Relaxed crystal structures

MgFeCrO4 (P4122), relaxed in r2SCAN:
{"group": "P4_122", "cell": {"a": 5.878, "c": 8.302}, "sites": [["Mg", "4a", 0, 0.2491, 0], ["Cr", "4b", 0.5, 0.2479, 0], ["Fe", "4c", 0.2514, 0.2514, 0.375], ["O", "8d", -0.0172, 0.7395, 0.251], ["O", "8d", 0.5126, 0.2597, 0.2375]]}

MgCrN2 (Pna21), relaxed in r2SCAN:
{"group": "Pna2_1", "cell": {"a": 5.621, "b": 6.552, "c": 5.062}, "sites": [["Mg", "4a", 0.09, 0.6222, 0.993], ["Cr", "4a", 0.0739, 0.1278, 0.0021], ["N", "4a", 0.0605, 0.1056, 0.3674], ["N", "4a", 0.1039, 0.6443, 0.4112]]}

MgMn2CrN4 (Pmn21), relaxed in r2SCAN:
{"group": "Pmn2_1", "cell": {"a": 6.394, "b": 5.622, "c": 5.205}, "sites": [["Mn", "4b", 0.2441, 0.3426, 0.995], ["Mg", "2a", 0.5, 0.8539, 0.9944], ["Cr", "2a", 0, 0.8269, 0.0003], ["N", "4b", 0.2256, 0.6839, 0.8826], ["N", "2a", 0, 0.1269, 0.9012], ["N", "2a", 0.5, 0.1901, 0.8353]]}

MgFeCrO4 (Cmc21), relaxed in r2SCAN:
{"group": "Cmc2_1", "cell": {"a": 5.873, "b": 10.129, "c": 9.728}, "sites": [["Mg", "4a", 0, 0.1727, 0.25], ["Mg", "4a", 0, 0.9969, 0.5257], ["Cr", "8b", 0.2537, 0.917, 0.2464], ["Fe", "4a", 0, 0.3288, 0.9323], ["Fe", "4a", 0, 0.3368, 0.5342], ["O", "4a", 0, 0.9992, 0.3379], ["O", "4a", 0, 0.3355, 0.1334], ["O", "4a", 0, 0.4921, 0.3668], ["O", "8b", 0.2368, 0.2644, 0.3795], ["O", "4a", 0, 0.1626, 0.6326], ["O", "8b", 0.2522, 0.9242, 0.6289]]}

MgFe2CrO6 (Pna21), relaxed in r2SCAN:
{"group": "Pna2_1", "cell": {"a": 5.096, "b": 8.744, "c": 9.205}, "sites": [["Fe", "4a", 0.2038, 0.1483, 0.578], ["Cr", "4a", 0.6896, 0.0218, 0.7897], ["Mg", "4a", 0.8123, 0.1652, 0.3025], ["Fe", "4a", 0.1956, 0.1495, -0.0135], ["O", "4a", 0.9663, 0.3381, 0.4264], ["O", "4a", 0.529, 0.4893, 0.4285], ["O", "4a", 0.6342, 0.9903, 0.2041], ["O", "4a", 0.162, 0.1514, 0.1885], ["O", "4a", 0.8449, 0.16, 0.6716], ["O", "4a", 0.5409, 0.1707, 0.9268]]}

MgFe2CrO6 (Pna21), relaxed in r2SCAN:
{"group": "Pna2_1", "cell": {"a": 5.011, "b": 8.784, "c": 9.366}, "sites": [["Cr", "4a", 0.2113, 0.1549, 0.575], ["Fe", "4a", 0.6893, 0.0382, 0.7903], ["Mg", "4a", 0.8216, 0.1578, 0.309], ["Fe", "4a", 0.1739, 0.1539, 1.004], ["O", "4a", 0.9932, 0.3147, 0.4489], ["O", "4a", 0.5377, 0.492, 0.4392], ["O", "4a", 0.6597, 0.9828, 0.1967], ["O", "4a", 0.1795, 0.1524, 0.2025], ["O", "4a", 0.8719, 0.1766, 0.6723], ["O", "4a", 0.5146, 0.1669, 0.937]]}

Mg3Fe9Cr4O24 (P1), relaxed in r2SCAN:
{"group": "P1", "cell": {"a": 5.031, "b": 8.777, "c": 9.368, "alpha": 89.88, "beta": 89.82, "gamma": 89.67}, "sites": [["Cr", "1a", 0.207, 0.154, 0.575], ["Cr", "1a", 0.8047, 0.8493, 0.0764], ["Fe", "1a", 0.714, 0.3552, 0.585], ["Cr", "1a", 0.2975, 0.6566, 0.0802], ["Fe", "1a", 0.6923, 0.0389, 0.7897], ["Fe", "1a", 0.3255, 0.9641, 0.3012], ["Fe", "1a", 0.1911, 0.4605, 0.7932], ["Fe", "1a", 0.8166, 0.5392, 0.2947], ["Cr", "1a", 0.8269, 0.1577, 0.313], ["Mg", "1a", 0.1867, 0.842, 0.8113], ["Mg", "1a", 0.3239, 0.3383, 0.3086], ["Mg", "1a", 0.6842, 0.6601, 0.8163], ["Fe", "1a", 0.1765, 0.1529, 0.0038], ["Fe", "1a", 0.8153, 0.8455, 0.508], ["Fe", "1a", 0.6758, 0.3461, 0.0053], ["Fe", "1a", 0.319, 0.645, 0.507], ["O", "1a", 0.9981, 0.3066, 0.4392], ["O", "1a", 0.0148, 0.69, 0.9565], ["O", "1a", 0.4827, 0.158, 0.4304], ["O", "1a", 0.5152, 0.82, 0.9523], ["O", "1a", 0.5314, 0.4883, 0.4364], ["O", "1a", 0.4654, 0.5091, 0.9437], ["O", "1a", 0.0195, 0.009, 0.438], ["O", "1a", 0.9691, 0.9902, 0.9411], ["O", "1a", 0.673, 0.9903, 0.204], ["O", "1a", 0.3425, 0.0185, 0.6942], ["O", "1a", 0.1636, 0.5174, 0.1997], ["O", "1a", 0.8617, 0.4937, 0.7069], ["O", "1a", 0.1574, 0.1535, 0.2032], ["O", "1a", 0.8272, 0.8481, 0.7039], ["O", "1a", 0.6853, 0.3365, 0.2066], ["O", "1a", 0.3373, 0.6576, 0.7047], ["O", "1a", 0.8781, 0.1733, 0.6738], ["O", "1a", 0.1392, 0.8296, 0.1777], ["O", "1a", 0.3624, 0.3226, 0.6685], ["O", "1a", 0.635, 0.6762, 0.1749], ["O", "1a", 0.5213, 0.1703, 0.9372], ["O", "1a", 0.4689, 0.8279, 0.4388], ["O", "1a", 0.0171, 0.332, 0.9409], ["O", "1a", 0.9704, 0.6647, 0.4385]]}

Mg3Fe9Cr4O24 (P1), relaxed in r2SCAN:
{"group": "P1", "cell": {"a": 5.88, "b": 5.863, "c": 12.986, "alpha": 77.43, "beta": 76.95, "gamma": 90.29}, "sites": [["Cr", "1a", 0.5, 0, 0], ["Cr", "1a", 0.135, 0.6579, 0.1639], ["Cr", "1a", 0.3387, 0.319, 0.3247], ["Cr", "1a", 0.8383, 0.3247, 0.8334], ["Mg", "1a", 0.1353, 0.1598, 0.162], ["Mg", "1a", 0.6723, 0.6626, 0.6641], ["Mg", "1a", 0.172, 0.662, 0.6625], ["Fe", "1a", 0.5179, 0.4872, 0.4941], ["Fe", "1a", 0.5177, 0.0031, 0.4945], ["Fe", "1a", 0.8528, 0.8352, 0.8327], ["Fe", "1a", 0.6925, 0.4644, 0.0778], ["Fe", "1a", 0.6083, 0.8602, 0.2461], ["Fe", "1a", 0.0588, 0.7942, 0.4061], ["Fe", "1a", 0.9612, 0.2005, 0.5837], ["Fe", "1a", 0.3766, 0.1268, 0.7448], ["Fe", "1a", 0.3, 0.5265, 0.9192], ["O", "1a", 0.724, 0.2339, 0.9943], ["O", "1a", 0.72, 0.7706, 0.9923], ["O", "1a", 0.3876, 0.4118, 0.1698], ["O", "1a", 0.9385, 0.4395, 0.147], ["O", "1a", 0.3933, 0.9098, 0.1545], ["O", "1a", 0.92, 0.8812, 0.1782], ["O", "1a", 0.5535, 0.0934, 0.3297], ["O", "1a", 0.5438, 0.554, 0.3335], ["O", "1a", 0.1102, 0.1027, 0.3264], ["O", "1a", 0.1191, 0.5786, 0.3115], ["O", "1a", 0.2712, 0.7433, 0.4976], ["O", "1a", 0.7453, 0.7463, 0.493], ["O", "1a", 0.2688, 0.2463, 0.4892], ["O", "1a", 0.7384, 0.2426, 0.5027], ["O", "1a", 0.9171, 0.8987, 0.6726], ["O", "1a", 0.9153, 0.4162, 0.6746], ["O", "1a", 0.425, 0.9086, 0.6557], ["O", "1a", 0.4247, 0.4259, 0.6546], ["O", "1a", 0.0701, 0.0875, 0.8249], ["O", "1a", 0.5986, 0.0796, 0.8366], ["O", "1a", 0.0697, 0.5743, 0.8359], ["O", "1a", 0.607, 0.5748, 0.8311], ["O", "1a", 0.2717, 0.7457, 0.0115], ["O", "1a", 0.2744, 0.2223, -0.0016]]}

MgFe2CrO6 (Ima2), relaxed in r2SCAN:
{"group": "Ima2", "cell": {"a": 5.884, "b": 24.515, "c": 5.902}, "sites": [["Mg", "4a", 0, 0, 0.23], ["Mg", "4b", 0.25, 0.7498, 0.0285], ["Cr", "4b", 0.25, 0.0813, 0.5047], ["Cr", "4b", 0.25, 0.9584, 0.749], ["Fe", "8c", 0.0023, 0.1658, 0.7892], ["Fe", "4b", 0.25, 0.8776, 0.2876], ["Fe", "4b", 0.25, 0.2076, 0.2749], ["O", "4b", 0.25, 0.0006, 0.5092], ["O", "4b", 0.25, 0.991, 0.9988], ["O", "8c", 0.9905, 0.0814, 0.7422], ["O", "8c", 0.0127, 0.0803, 0.293], ["O", "4b", 0.25, 0.8327, 0.5478], ["O", "4b", 0.25, 0.8353, 1.0132], ["O", "4b", 0.25, 0.1609, 0.5402], ["O", "4b", 0.25, 0.1685, 1.0074], ["O", "8c", 0.9932, 0.2535, 0.2767]]}

Mg3Fe9Cr4O24 (R3), relaxed in r2SCAN:
{"group": "R3", "cell": {"a": 4.991, "c": 54.78}, "sites": [["Cr", "3a", 0, 0, 0.0368], ["Mg", "3a", 0, 0, 0.0873], ["Fe", "3a", 0, 0, 0.1584], ["Fe", "3a", 0, 0, 0.212], ["Fe", "3a", 0, 0, 0.2852], ["Fe", "3a", 0, 0, 0.337], ["Mg", "3a", 0, 0, 0.4079], ["Cr", "3a", 0, 0, 0.4584], ["Fe", "3a", 0, 0, 0.5341], ["Fe", "3a", 0, 0, 0.5873], ["Mg", "3a", 0, 0, 0.6595], ["Cr", "3a", 0, 0, 0.7102], ["Cr", "3a", 0, 0, 0.7862], ["Fe", "3a", 0, 0, 0.8373], ["Fe", "3a", 0, 0, 0.9095], ["Fe", "3a", 0, 0, 0.9622], ["O", "9b", 0.3213, 0.0302, 0.0596], ["O", "9b", 0.6926, -0.001, 0.1854], ["O", "9b", 0.3097, 0.0208, 0.3117], ["O", "9b", 0.6848, -0.0209, 0.437], ["O", "9b", 0.3079, 0.0001, 0.5607], ["O", "9b", 0.6912, 0.0074, 0.6865], ["O", "9b", 0.3131, 0.0081, 0.8098], ["O", "9b", 0.6939, 0.002, 0.9362]]}

Mg3Fe9Cr4O24 (P1), relaxed in r2SCAN:
{"group": "P1", "cell": {"a": 10.766, "b": 10.765, "c": 5.377, "alpha": 55.44, "beta": 55.5, "gamma": 55.45}, "sites": [["Cr", "1a", 0.075, 0.075, 0.15], ["Cr", "1a", 0.5731, 0.0781, 0.1446], ["Cr", "1a", 0.0651, 0.574, 0.1604], ["Cr", "1a", 0.5699, 0.5779, 0.1454], ["Fe", "1a", 0.1764, 0.173, 0.3613], ["Fe", "1a", 0.6806, 0.1773, 0.3487], ["Fe", "1a", 0.1674, 0.6806, 0.3635], ["Fe", "1a", 0.667, 0.6818, 0.3541], ["Fe", "1a", 0.3184, 0.3192, 0.6393], ["Mg", "1a", 0.8159, 0.3229, 0.6433], ["Mg", "1a", 0.3152, 0.8204, 0.6464], ["Mg", "1a", 0.8175, 0.822, 0.642], ["Fe", "1a", 0.418, 0.4271, 0.852], ["Fe", "1a", 0.9223, 0.4234, 0.8551], ["Fe", "1a", 0.4217, 0.9233, 0.8513], ["Fe", "1a", 0.9226, 0.9295, 0.8473], ["O", "1a", 0.2698, 0.4697, 0.2441], ["O", "1a", 0.7664, 0.4772, 0.238], ["O", "1a", 0.2706, 0.9762, 0.2352], ["O", "1a", 0.7705, 0.9801, 0.2324], ["O", "1a", 0.1196, 0.277, 0.9354], ["O", "1a", 0.6131, 0.2726, 0.9549], ["O", "1a", 0.1134, 0.7681, 0.9639], ["O", "1a", 0.6131, 0.7758, 0.9547], ["O", "1a", 0.463, 0.1227, 0.5483], ["O", "1a", 0.975, 0.1206, 0.5431], ["O", "1a", 0.475, 0.6161, 0.5453], ["O", "1a", 0.9712, 0.6157, 0.5534], ["O", "1a", 0.2125, 0.0258, 0.7619], ["O", "1a", 0.7116, 0.0309, 0.7545], ["O", "1a", 0.212, 0.5276, 0.7585], ["O", "1a", 0.7072, 0.5327, 0.7636], ["O", "1a", 0.3749, 0.2166, 0.0511], ["O", "1a", 0.8767, 0.22, 0.0545], ["O", "1a", 0.3763, 0.7116, 0.0647], ["O", "1a", 0.877, 0.7108, 0.0662], ["O", "1a", 0.0271, 0.3815, 0.4242], ["O", "1a", 0.5236, 0.3768, 0.4272], ["O", "1a", 0.0244, 0.8795, 0.4394], ["O", "1a", 0.5276, 0.8787, 0.4298]]}
